Relaxed crystal structures

HfNb3Co8 (R3m), relaxed in r2SCAN:
{"group": "R3m", "cell": {"a": 4.811, "c": 23.603}, "sites": [["Hf", "3a", 0, 0, 0], ["Nb", "3a", 0, 0, 0.1267], ["Nb", "3a", 0, 0, 0.4977], ["Nb", "3a", 0, 0, 0.6181], ["Co", "3a", 0, 0, 0.3116], ["Co", "3a", 0, 0, 0.8111], ["Co", "9b", 0.167, 0.833, 0.8949], ["Co", "9b", 0.1668, 0.8332, 0.3944]]}

LiNbCo2 (Fm-3m), relaxed in r2SCAN:
{"group": "Fm-3m", "cell": {"a": 5.88}, "sites": [["Nb", "4a", 0, 0, 0], ["Li", "4b", 0.5, 0.5, 0.5], ["Co", "8c", 0.25, 0.25, 0.25]]}

ScNbCo4Be2 (P4/mmm), relaxed in r2SCAN:
{"group": "P4/mmm", "cell": {"a": 4.09, "c": 5.657}, "sites": [["Nb", "1a", 0, 0, 0], ["Sc", "1d", 0.5, 0.5, 0.5], ["Be", "1c", 0.5, 0.5, 0], ["Be", "1b", 0, 0, 0.5], ["Co", "4i", 0, 0.5, 0.2432]]}

NbCo4Al3Ge (R3m), relaxed in r2SCAN:
{"group": "R3m", "cell": {"a": 4.008, "c": 24.846}, "sites": [["Nb", "3a", 0, 0, 0], ["Co", "3a", 0, 0, 0.0986], ["Al", "3a", 0, 0, 0.197], ["Co", "3a", 0, 0, 0.2962], ["Ge", "3a", 0, 0, 0.3974], ["Co", "3a", 0, 0, 0.4961], ["Al", "3a", 0, 0, 0.5962], ["Al", "3a", 0, 0, 0.7948], ["Co", "3a", 0, 0, 0.8955]]}

Nb3Co10Al8Ge3 (P-4m2), relaxed in r2SCAN:
{"group": "P-4m2", "cell": {"a": 3.991, "c": 19.937}, "sites": [["Nb", "1a", 0, 0, 0], ["Ge", "1b", 0.5, 0.5, 0], ["Co", "2g", 0, 0.5, 0.0716], ["Nb", "2f", 0.5, 0.5, 0.1418], ["Ge", "2e", 0, 0, 0.1449], ["Co", "2g", 0, 0.5, 0.7846], ["Al", "2e", 0, 0, 0.2819], ["Al", "2f", 0.5, 0.5, 0.2845], ["Co", "2g", 0, 0.5, 0.3591], ["Co", "2g", 0, 0.5, 0.6453], ["Al", "2e", 0, 0, 0.428], ["Al", "2f", 0.5, 0.5, 0.4282], ["Co", "2g", 0, 0.5, 0.5012]]}

Nb4Co17Be8Si11 (R3m), relaxed in r2SCAN:
{"group": "R3m", "cell": {"a": 3.818, "c": 104.252}, "sites": [["Co", "3a", 0, 0, 0], ["Nb", "3a", 0, 0, 0.3423], ["Si", "3a", 0, 0, 0.0246], ["Co", "3a", 0, 0, 0.3658], ["Nb", "3a", 0, 0, 0.7075], ["Si", "3a", 0, 0, 0.3899], ["Co", "3a", 0, 0, 0.731], ["Nb", "3a", 0, 0, 0.0728], ["Si", "3a", 0, 0, 0.7551], ["Co", "3a", 0, 0, 0.0963], ["Nb", "3a", 0, 0, 0.4379], ["Si", "3a", 0, 0, 0.1207], ["Co", "3a", 0, 0, 0.4615], ["Be", "3a", 0, 0, 0.8004], ["Co", "3a", 0, 0, 0.1427], ["Si", "3a", 0, 0, 0.4832], ["Co", "3a", 0, 0, 0.8237], ["Be", "3a", 0, 0, 0.1644], ["Co", "3a", 0, 0, 0.505], ["Si", "3a", 0, 0, 0.8456], ["Co", "3a", 0, 0, 0.1862], ["Be", "3a", 0, 0, 0.5269], ["Co", "3a", 0, 0, 0.8676], ["Si", "3a", 0, 0, 0.2082], ["Co", "3a", 0, 0, 0.5488], ["Be", "3a", 0, 0, 0.8895], ["Co", "3a", 0, 0, 0.2301], ["Si", "3a", 0, 0, 0.5708], ["Co", "3a", 0, 0, 0.9114], ["Be", "3a", 0, 0, 0.252], ["Co", "3a", 0, 0, 0.5928], ["Si", "3a", 0, 0, 0.9333], ["Co", "3a", 0, 0, 0.274], ["Be", "3a", 0, 0, 0.6147], ["Co", "3a", 0, 0, 0.9554], ["Si", "3a", 0, 0, 0.2957], ["Co", "3a", 0, 0, 0.6369], ["Be", "3a", 0, 0, 0.9772], ["Be", "3a", 0, 0, 0.3172], ["Si", "3a", 0, 0, 0.659]]}

NbCo4Be2Si2 (I4/mmm), relaxed in r2SCAN:
{"group": "I4/mmm", "cell": {"a": 3.661, "c": 28.233}, "sites": [["Be", "2a", 0, 0, 0], ["Be", "2b", 0, 0, 0.5], ["Co", "8g", 0, 0.5, 0.0455], ["Be", "4e", 0, 0, 0.0915], ["Si", "4e", 0, 0, 0.4072], ["Co", "8g", 0, 0.5, 0.1408], ["Si", "4e", 0, 0, 0.1898], ["Nb", "4e", 0, 0, 0.2843]]}

NbCo4Be2Si2 (P4/nmm), relaxed in r2SCAN:
{"group": "P4/nmm", "origin": 2, "cell": {"a": 3.662, "c": 14.111}, "sites": [["Be", "2c", 0.25, 0.25, 0.0024], ["Co", "4f", 0.75, 0.25, 0.0911], ["Be", "2c", 0.25, 0.25, 0.1832], ["Si", "2c", 0.25, 0.25, 0.8145], ["Co", "4f", 0.75, 0.25, 0.2818], ["Si", "2c", 0.25, 0.25, 0.3799], ["Nb", "2c", 0.25, 0.25, 0.5688]]}

NbCo4Be2Si2 (P4/mmm), relaxed in r2SCAN:
{"group": "P4/mmm", "cell": {"a": 3.638, "c": 7.322}, "sites": [["Nb", "1a", 0, 0, 0], ["Si", "2h", 0.5, 0.5, 0.1572], ["Co", "4i", 0, 0.5, 0.3229], ["Be", "1b", 0, 0, 0.5], ["Be", "1d", 0.5, 0.5, 0.5]]}
